Relaxed structures: CsSrIrH6

In CsSrIrH6, every Cs atom was replaced by Li, Na, K or Rb. Each began in the structure of CsSrIrH6, and the atoms and the lattice relaxed within its symmetry.

CsSrIrH6 (F-43m), relaxed in AM05+SOC (VASP):
{"group": "F-43m", "cell": {"a": 8.149}, "sites": [["Cs", "4a", 0, 0, 0], ["H", "24g", 0.0436, 0.25, 0.25], ["Ir", "4c", 0.25, 0.25, 0.25], ["Sr", "4b", 0, 0, 0.5]]}

CsSrIrH6 (F-43m), relaxed in mBEEF (VASP):
{"group": "F-43m", "cell": {"a": 8.259}, "sites": [["Cs", "4a", 0, 0, 0], ["H", "24g", 0.0481, 0.25, 0.25], ["Ir", "4c", 0.25, 0.25, 0.25], ["Sr", "4b", 0, 0, 0.5]]}

CsSrIrH6 (F-43m), relaxed in LDA (SIESTA):
{"group": "F-43m", "cell": {"a": 8.003}, "sites": [["Cs", "4a", 0, 0, 0], ["H", "24g", 0.0404, 0.25, 0.25], ["Ir", "4c", 0.25, 0.25, 0.25], ["Sr", "4b", 0, 0, 0.5]]}

LiSrIrH6 (F-43m), unstable to distortion according to a learned potential, relaxed in PBEsol (our DFT code):
{"group": "F-43m", "cell": {"a": 7.235}, "sites": [["H", "24g", 0.0187, 0.25, 0.25], ["Ir", "4c", 0.25, 0.25, 0.25], ["Li", "4a", 0, 0, 0], ["Sr", "4b", 0, 0, 0.5]]}

LiSrIrH6 (F-43m), unstable to distortion according to a learned potential, relaxed in AM05+SOC (VASP):
{"group": "F-43m", "cell": {"a": 7.274}, "sites": [["H", "24g", 0.0198, 0.25, 0.25], ["Ir", "4c", 0.25, 0.25, 0.25], ["Li", "4a", 0, 0, 0], ["Sr", "4b", 0, 0, 0.5]]}

LiSrIrH6 (F-43m), unstable to distortion according to a learned potential, relaxed in mBEEF (VASP):
{"group": "F-43m", "cell": {"a": 7.349}, "sites": [["H", "24g", 0.0247, 0.25, 0.25], ["Ir", "4c", 0.25, 0.25, 0.25], ["Li", "4a", 0, 0, 0], ["Sr", "4b", 0, 0, 0.5]]}

LiSrIrH6 (F-43m), unstable to distortion according to a learned potential, relaxed in LDA (SIESTA):
{"group": "F-43m", "cell": {"a": 7.17}, "sites": [["H", "24g", 0.0171, 0.25, 0.25], ["Ir", "4c", 0.25, 0.25, 0.25], ["Li", "4a", 0, 0, 0], ["Sr", "4b", 0, 0, 0.5]]}

NaSrIrH6 (F-43m), relaxed in PBEsol (our DFT code):
{"group": "F-43m", "cell": {"a": 7.394}, "sites": [["H", "24g", 0.0235, 0.25, 0.25], ["Ir", "4c", 0.25, 0.25, 0.25], ["Na", "4a", 0, 0, 0], ["Sr", "4b", 0, 0, 0.5]]}

NaSrIrH6 (F-43m), relaxed in AM05+SOC (VASP):
{"group": "F-43m", "cell": {"a": 7.437}, "sites": [["H", "24g", 0.0246, 0.25, 0.25], ["Ir", "4c", 0.25, 0.25, 0.25], ["Na", "4a", 0, 0, 0], ["Sr", "4b", 0, 0, 0.5]]}

NaSrIrH6 (F-43m), relaxed in mBEEF (VASP):
{"group": "F-43m", "cell": {"a": 7.493}, "sites": [["H", "24g", 0.0286, 0.25, 0.25], ["Ir", "4c", 0.25, 0.25, 0.25], ["Na", "4a", 0, 0, 0], ["Sr", "4b", 0, 0, 0.5]]}

NaSrIrH6 (F-43m), relaxed in LDA (SIESTA):
{"group": "F-43m", "cell": {"a": 7.315}, "sites": [["H", "24g", 0.0214, 0.25, 0.25], ["Ir", "4c", 0.25, 0.25, 0.25], ["Na", "4a", 0, 0, 0], ["Sr", "4b", 0, 0, 0.5]]}

KSrIrH6 (F-43m), relaxed in PBEsol (our DFT code):
{"group": "F-43m", "cell": {"a": 7.676}, "sites": [["H", "24g", 0.0314, 0.25, 0.25], ["Ir", "4c", 0.25, 0.25, 0.25], ["K", "4a", 0, 0, 0], ["Sr", "4b", 0, 0, 0.5]]}

KSrIrH6 (F-43m), relaxed in AM05+SOC (VASP):
{"group": "F-43m", "cell": {"a": 7.731}, "sites": [["H", "24g", 0.0327, 0.25, 0.25], ["Ir", "4c", 0.25, 0.25, 0.25], ["K", "4a", 0, 0, 0], ["Sr", "4b", 0, 0, 0.5]]}

KSrIrH6 (F-43m), relaxed in mBEEF (VASP):
{"group": "F-43m", "cell": {"a": 7.819}, "sites": [["H", "24g", 0.0371, 0.25, 0.25], ["Ir", "4c", 0.25, 0.25, 0.25], ["K", "4a", 0, 0, 0], ["Sr", "4b", 0, 0, 0.5]]}

KSrIrH6 (F-43m), relaxed in LDA (SIESTA):
{"group": "F-43m", "cell": {"a": 7.586}, "sites": [["H", "24g", 0.0292, 0.25, 0.25], ["Ir", "4c", 0.25, 0.25, 0.25], ["K", "4a", 0, 0, 0], ["Sr", "4b", 0, 0, 0.5]]}

RbSrIrH6 (F-43m), relaxed in PBEsol (our DFT code):
{"group": "F-43m", "cell": {"a": 7.849}, "sites": [["H", "24g", 0.036, 0.25, 0.25], ["Ir", "4c", 0.25, 0.25, 0.25], ["Rb", "4a", 0, 0, 0], ["Sr", "4b", 0, 0, 0.5]]}

RbSrIrH6 (F-43m), relaxed in AM05+SOC (VASP):
{"group": "F-43m", "cell": {"a": 7.904}, "sites": [["H", "24g", 0.0373, 0.25, 0.25], ["Ir", "4c", 0.25, 0.25, 0.25], ["Rb", "4a", 0, 0, 0], ["Sr", "4b", 0, 0, 0.5]]}

RbSrIrH6 (F-43m), relaxed in mBEEF (VASP):
{"group": "F-43m", "cell": {"a": 8.0}, "sites": [["H", "24g", 0.0417, 0.25, 0.25], ["Ir", "4c", 0.25, 0.25, 0.25], ["Rb", "4a", 0, 0, 0], ["Sr", "4b", 0, 0, 0.5]]}

RbSrIrH6 (F-43m), relaxed in LDA (SIESTA):
{"group": "F-43m", "cell": {"a": 7.766}, "sites": [["H", "24g", 0.0341, 0.25, 0.25], ["Ir", "4c", 0.25, 0.25, 0.25], ["Rb", "4a", 0, 0, 0], ["Sr", "4b", 0, 0, 0.5]]}

RbSrIrH6 (F-43m), held on the lattice of CsSrIrH6, relaxed in r2SCAN (our DFT code):
{"group": "F-43m", "cell": {"a": 8.186}, "sites": [["H", "24g", 0.0446, 0.25, 0.25], ["Ir", "4c", 0.25, 0.25, 0.25], ["Rb", "4a", 0, 0, 0], ["Sr", "4b", 0, 0, 0.5]]}

RbSrIrH6 (F-43m), held on the lattice of CsSrIrH6, relaxed in PBEsol (our DFT code):
{"group": "F-43m", "cell": {"a": 8.092}, "sites": [["H", "24g", 0.042, 0.25, 0.25], ["Ir", "4c", 0.25, 0.25, 0.25], ["Rb", "4a", 0, 0, 0], ["Sr", "4b", 0, 0, 0.5]]}

RbSrIrH6 (F-43m), held on the lattice of CsSrIrH6, relaxed in AM05+SOC (VASP):
{"group": "F-43m", "cell": {"a": 8.149}, "sites": [["H", "24g", 0.0433, 0.25, 0.25], ["Ir", "4c", 0.25, 0.25, 0.25], ["Rb", "4a", 0, 0, 0], ["Sr", "4b", 0, 0, 0.5]]}

RbSrIrH6 (F-43m), held on the lattice of CsSrIrH6, relaxed in mBEEF (VASP):
{"group": "F-43m", "cell": {"a": 8.259}, "sites": [["H", "24g", 0.0476, 0.25, 0.25], ["Ir", "4c", 0.25, 0.25, 0.25], ["Rb", "4a", 0, 0, 0], ["Sr", "4b", 0, 0, 0.5]]}

RbSrIrH6 (F-43m), held on the lattice of CsSrIrH6, relaxed in LDA (SIESTA):
{"group": "F-43m", "cell": {"a": 8.003}, "sites": [["H", "24g", 0.0401, 0.25, 0.25], ["Ir", "4c", 0.25, 0.25, 0.25], ["Rb", "4a", 0, 0, 0], ["Sr", "4b", 0, 0, 0.5]]}
